Relaxed surfaces of Sr2SiTe2Se2 (P21/m)

Miller indices refer to the conventional cell with roughly a = 7.3 Å, b = 7.1 Å, c = 8.9 Å, beta = 107.5°. A slab's termination, or an adsorbate's site, needn't be the most stable one. Unless it was free, the lattice is the bulk crystal's, which may come from another functional.

A (101) slab (12 Se, 6 Si, 12 Sr and 12 Te atoms), relaxed in r2SCAN+rVV10:
42
Lattice="7.0198 0 0 0 12.8862 0 0 0 29.4154" pbc="T T F"
Te 1.755 2.22 7.633
Sr 5.265 3.157 8.849
Se 0.047 5.697 8.906
Se 3.463 5.697 8.906
Sr 1.755 8.26 9.271
Si 1.755 1.091 9.794
Si 5.265 6.444 10.046
Te 5.265 8.955 9.96
Te 1.755 11.487 10.004
Se 3.519 1.812 11.084
Se 7.01 1.812 11.084
Sr 5.265 12.09 11.182
Sr 1.755 4.533 11.292
Te 5.265 5.248 12.265
Te 1.755 7.799 12.442
Sr 5.265 8.417 13.36
Sr 1.755 0.844 13.577
Se 0.007 11.123 13.615
Se 3.503 11.123 13.615
Si 1.755 6.553 14.592
Te 5.265 1.497 14.729
Te 1.755 4.066 14.686
Si 5.265 11.897 14.824
Sr 5.265 4.72 15.839
Se 3.516 7.327 15.8
Se 7.013 7.327 15.8
Sr 1.755 10.033 16.056
Te 5.265 10.651 16.973
Te 1.755 0.315 17.151
Sr 5.265 1.03 18.123
Sr 1.755 6.36 18.233
Se 0.009 3.752 18.332
Se 3.501 3.752 18.332
Te 5.265 6.963 19.412
Si 1.755 12.006 19.37
Te 1.755 9.495 19.455
Si 5.265 4.473 19.621
Sr 5.265 10.19 20.144
Se 3.557 12.753 20.51
Se 6.973 12.753 20.51
Sr 1.755 2.407 20.566
Te 5.265 3.344 21.782

A (21-1) slab (16 Se, 8 Si, 16 Sr and 16 Te atoms), relaxed in r2SCAN+rVV10 with the first 26 atoms held:
56
Lattice="11.1706 0 0 -0.6602 11.8103 0 0 0 29.6972" pbc="T T F"
Si 10.578 3.111 12.01
Sr 3.833 9.775 12.107
Se 9.483 1.15 12.374
Se 3.891 1.057 12.51
Sr 3.323 4.199 12.808
Te 9.41 9.08 13.074
Te 5.512 7.149 13.415
Sr 1.089 0.22 13.681
Se 0.52 3.362 13.979
Se 6.099 3.269 14.116
Sr -0.081 6.454 14.383
Si 5.004 1.308 14.479
Te 6.025 11.292 14.683
Te 2.137 9.357 15.014
Si 3.819 7.53 15.218
Sr 8.904 2.384 15.314
Se 2.723 5.569 15.582
Se 8.303 5.476 15.718
Sr 7.734 8.618 16.016
Te 3.311 1.689 16.282
Te 9.923 11.568 16.623
Sr 5.5 4.639 16.889
Se 4.931 7.781 17.187
Se 10.511 7.688 17.323
Sr 4.33 10.873 17.591
Si 9.415 5.727 17.687
Se 7.613 6.222 7.938
Te 8.554 2.504 8.307
Si 7.001 4.303 8.759
Sr 10.452 5.396 9.155
Se 9.955 8.45 9.27
Te 4.803 3.975 9.69
Sr 9.204 11.417 9.842
Te 1.088 2.851 10.192
Se 6.267 10.564 10.362
Sr 7.307 7.804 10.676
Se 0.986 10.755 10.923
Si -0.043 8.777 11.201
Sr 6.683 1.668 11.254
Te 1.625 6.921 11.382
Te 8.827 4.923 11.929
Te -0.004 3.915 17.768
Te 7.198 1.917 18.315
Sr 2.14 7.17 18.443
Si 8.865 0.061 18.496
Se 7.176 9.893 18.774
Sr 1.516 1.034 19.021
Se 1.896 10.084 19.336
Te 7.735 5.987 19.505
Sr 10.129 9.231 19.856
Te 4.019 4.863 20.007
Se 10.039 0.388 20.427
Sr 9.541 3.442 20.542
Si 1.821 4.535 20.938
Te 0.269 6.334 21.39
Se 1.21 2.616 21.759

A (110) slab (12 Se, 6 Si, 12 Sr and 12 Te atoms), relaxed in r2SCAN+rVV10:
42
Lattice="8.6894 0 0 2.1697 9.8698 0 0 0 30.4968" pbc="T T F"
Se 4.358 4.618 8.079
Te 2.313 1.438 8.746
Te 6.646 1.64 8.702
Si 4.434 2.641 9.038
Se 8.753 7.198 9.716
Sr 2.11 5.108 10.171
Sr 6.635 5.092 10.2
Se 4.355 7.234 10.365
Sr 6.705 9.349 10.429
Sr 2.117 9.471 10.48
Te 4.371 3.041 11.837
Te 8.714 3.248 12.22
Si 4.333 7.54 12.626
Se 8.749 9.846 12.749
Se 4.334 9.796 12.829
Si 6.544 2.254 12.887
Te 2.175 6.62 13.474
Te 6.504 6.65 13.472
Sr 4.363 0.011 15.039
Sr 8.711 0.242 15.103
Se 6.368 2.548 15.138
Se 2.322 2.444 15.359
Sr 8.668 4.751 15.394
Sr 4.326 4.982 15.458
Te 4.356 8.212 17.025
Te 8.684 8.243 17.023
Si 2.145 2.739 17.609
Se 2.11 5.017 17.748
Se 6.525 5.067 17.668
Si 6.526 7.322 17.871
Te 8.664 1.745 18.277
Te 4.318 1.952 18.66
Sr 8.742 5.392 20.017
Sr 4.154 5.513 20.068
Se 6.504 7.629 20.132
Sr 4.224 9.77 20.297
Sr 8.749 9.754 20.326
Se 2.106 7.664 20.781
Si 4.255 2.352 21.459
Te 2.043 3.353 21.795
Te 6.377 3.555 21.751
Se 4.332 0.374 22.418

A (112) slab (16 Se, 8 Si, 16 Sr and 16 Te atoms), relaxed in r2SCAN+rVV10 with the first 26 atoms held:
56
Lattice="10.1054 0 0 -2.2185 14.5055 0 0 0 28.9521" pbc="T T F"
Te 7.992 4.149 12.594
Te 1.833 11.396 12.591
Sr 0.17 1.617 12.817
Sr 4.086 8.866 12.764
Si 6.086 12.481 12.796
Se -1.808 12.985 12.983
Se 4.466 5.663 13.082
Sr 4.706 2.526 13.248
Si 6.677 6.168 13.269
Sr -1.428 9.782 13.301
Te 0.824 7.252 13.474
Te 4.771 14.499 13.471
Se 5.857 10.912 14.428
Se 2.03 3.594 14.524
Te 3.116 0.006 15.481
Te 7.063 7.253 15.478
Sr 9.315 4.723 15.651
Si 1.21 8.338 15.683
Sr 3.181 11.98 15.704
Se 3.421 8.842 15.87
Se 9.695 1.52 15.969
Sr 7.717 12.889 16.135
Si 1.801 2.025 16.156
Sr 3.801 5.639 16.188
Te 6.054 3.109 16.361
Te -0.105 10.356 16.358
Te 1.932 0.904 7.914
Se 1.746 11.906 8.715
Te 2.694 8.172 9.771
Si 2.905 1.985 9.857
Se 5.152 2.544 9.925
Sr -0.959 12.848 9.939
Sr 4.507 5.501 10.119
Se -0.726 9.749 10.255
Si 1.476 10.338 10.273
Te 5.725 11.642 10.49
Te 1.613 4.035 10.642
Sr -0.315 6.731 10.556
Sr 3.212 13.802 10.554
Se 6.895 7.666 11.555
Se 2.818 0.565 11.667
Se 5.069 13.941 17.285
Se 0.992 6.839 17.397
Te 6.274 10.47 18.31
Sr 4.675 0.704 18.398
Sr 8.202 7.775 18.396
Te 2.161 2.864 18.462
Si 6.41 4.167 18.679
Se 8.613 4.757 18.697
Sr 3.38 9.005 18.833
Sr 8.846 1.657 19.013
Se 2.735 11.961 19.027
Si 4.982 12.521 19.095
Te 5.193 6.333 19.181
Se 6.141 2.599 20.237
Te 5.955 13.602 21.038

A (001) slab (8 Se, 4 Si, 8 Sr and 8 Te atoms), relaxed in r2SCAN+rVV10:
28
Lattice="7.0198 0 0 0 7.2693 0 0 0 31.1132" pbc="T T F"
Te 5.265 5.238 7.977
Sr 1.755 4.174 8.12
Se 0.046 2.028 9.345
Se 3.464 2.028 9.345
Si 5.265 3.363 9.651
Te 1.755 6.01 10.655
Sr 5.265 7.123 10.828
Sr 1.755 2.795 11.912
Te 5.265 3.981 12.103
Si 1.755 6.51 13.099
Se 3.525 0.595 13.493
Se 7.005 0.595 13.493
Te 1.755 4.632 14.733
Sr 5.265 5.771 15.062
Sr 1.755 1.498 16.051
Te 5.265 2.637 16.38
Se 0.015 6.674 17.62
Se 3.495 6.674 17.62
Si 5.265 0.759 18.014
Te 1.755 3.288 19.01
Sr 5.265 4.474 19.201
Sr 1.755 0.146 20.285
Te 5.265 1.259 20.458
Si 1.755 3.906 21.462
Se 3.556 5.241 21.768
Se 6.973 5.241 21.768
Sr 5.265 3.095 22.994
Te 1.755 2.031 23.136

A (111) slab (12 Se, 6 Si, 12 Sr and 12 Te atoms), relaxed in r2SCAN+rVV10 with the first 16 atoms held:
42
Lattice="10.1054 0 0 3.0107 10.7573 0 0 0 29.0091" pbc="T T F"
Sr 10.276 1.112 12.472
Sr 4.706 2.104 12.644
Si 11.316 8.356 13.43
Te 7.063 7.256 13.523
Se 3.421 8.892 13.474
Te 10 10.482 13.538
Se 2.03 3.475 13.587
Sr 9.315 4.865 14.369
Sr 3.801 5.892 14.64
Se 11.086 7.282 15.423
Te 3.116 0.276 15.471
Se 9.695 1.865 15.535
Te 6.054 3.501 15.486
Si 1.801 2.401 15.579
Sr 8.41 8.654 16.365
Sr 2.84 9.645 16.537
Te 4.768 9.947 8.01
Sr 5.253 3.786 9.112
Se 5.335 0.827 9.328
Si 3.014 0.674 9.515
Se 6.908 6.603 9.582
Te 2.128 2.992 9.696
Sr 4.252 8.054 10.603
Sr 8.457 8.956 10.93
Te 10.975 6.887 11.446
Si 6.747 5.636 11.634
Te 7.803 3.351 11.65
Se 4.517 5.126 11.73
Se 5.872 10.53 11.651
Se 8.599 5.631 17.279
Se 7.244 0.227 17.358
Si 6.369 5.121 17.375
Te 5.313 7.407 17.359
Te 2.141 3.87 17.563
Sr 4.659 1.801 18.08
Sr 8.864 2.703 18.406
Te 10.988 7.766 19.313
Se 6.208 4.155 19.427
Si 10.102 10.083 19.494
Se 7.781 9.93 19.681
Sr 7.863 6.971 19.897
Te 8.348 0.81 20.999

A (102) slab (16 Se, 8 Si, 16 Sr and 16 Te atoms), relaxed in r2SCAN+rVV10:
56
Lattice="7.0198 0 0 0 19.0339 0 0 0 29.18" pbc="T T F"
Sr 1.755 0.486 7.966
Te 1.755 13.448 8.005
Se 0.036 17.065 8.166
Se 3.473 17.065 8.166
Te 5.265 1.539 8.328
Sr 5.265 14.652 8.958
Si 5.265 18.165 9.023
Si 1.755 12.868 10.374
Sr 1.755 16.546 10.802
Te 1.755 1.002 11.049
Te 1.755 10.512 11.184
Sr 1.755 7.22 11.261
Se 0.064 4.617 11.392
Se 3.445 4.617 11.392
Se 3.519 13.889 11.439
Se 7.011 13.889 11.439
Te 5.265 17.583 11.488
Sr 5.265 1.979 11.7
Te 5.265 8.034 11.683
Sr 5.265 11.383 12.178
Si 5.265 5.596 12.276
Si 1.755 0.383 13.46
Sr 1.755 4.144 14.042
Sr 1.755 13.585 14.108
Te 1.755 17.029 14.167
Se 3.524 1.439 14.403
Se 7.006 1.439 14.403
Te 1.755 7.515 14.464
Te 5.265 4.976 14.716
Se 0.014 11.052 14.776
Se 3.496 11.052 14.776
Te 5.265 14.496 15.013
Sr 5.265 8.347 15.138
Sr 5.265 17.94 15.072
Si 5.265 12.107 15.72
Si 1.755 6.895 16.904
Sr 1.755 1.107 17.002
Te 1.755 4.457 17.497
Sr 1.755 10.512 17.48
Te 1.755 13.942 17.692
Se 0.009 17.636 17.741
Se 3.501 17.636 17.741
Se 3.574 7.874 17.788
Se 6.955 7.874 17.788
Sr 5.265 5.271 17.919
Te 5.265 1.979 17.996
Te 5.265 11.489 18.131
Sr 5.265 14.979 18.378
Si 5.265 18.657 18.806
Si 1.755 13.36 20.157
Sr 1.755 16.873 20.222
Te 1.755 10.952 20.852
Se 3.546 14.46 21.014
Se 6.983 14.46 21.014
Sr 5.265 12.005 21.214
Te 5.265 18.076 21.175

A (121) slab (16 Se, 8 Si, 16 Sr and 16 Te atoms), relaxed in r2SCAN+rVV10 with the first 22 atoms held:
56
Lattice="11.8288 0 0 1.9159 12.743 0 0 0 26.6406" pbc="T T F"
Se 3.547 5.069 11.256
Sr 7.296 10.855 11.312
Se 10.417 11.44 11.254
Te 5.057 1.433 11.922
Te 11.561 5.252 11.911
Sr 11.238 8.573 12.521
Se 1.243 1.616 12.577
Se 8.117 7.987 12.579
Sr 4.948 7.505 12.68
Si 3.139 0.553 13.247
Te 9.164 1.903 13.315
Te 4.58 10.84 13.325
Si 10.606 12.19 13.393
Sr 8.796 5.238 13.96
Sr 2.507 4.17 14.12
Se 5.628 4.756 14.061
Se 12.502 11.127 14.064
Te 2.183 7.491 14.73
Te 8.688 11.31 14.718
Sr 6.449 1.888 15.328
Se 3.328 1.303 15.387
Se 10.198 7.674 15.384
Te 4.529 2.672 7.568
Se 1.514 5.524 8.348
Se 8.329 12.063 8.512
Si 4.603 0.505 8.661
Sr 4.699 5.836 8.659
Sr 10.415 4.823 8.911
Te 9.923 8.075 9.139
Te 4.491 12.018 9.116
Se 10.84 1.84 9.266
Sr 1.936 2.63 9.738
Se 5.988 8.354 9.748
Sr 8.01 1.522 10.096
Te 7.431 4.835 10.324
Si 7.933 7.353 10.373
Si 1.661 6.209 10.526
Te 2.252 8.627 10.727
Sr 13.515 12.138 11.088
Sr 0.23 0.605 15.552
Te 11.493 4.116 15.913
Si 12.084 6.534 16.115
Si 5.812 5.389 16.268
Te 6.313 7.908 16.317
Sr 5.734 11.221 16.545
Se 7.757 4.389 16.893
Sr 11.808 10.113 16.903
Se 2.905 10.903 17.374
Te 9.253 0.725 17.524
Te 3.822 4.668 17.502
Sr 3.33 7.92 17.73
Sr 9.045 6.907 17.982
Si 9.142 12.238 17.98
Se 5.416 0.68 18.129
Se 12.231 7.219 18.293
Te 9.215 10.071 19.072
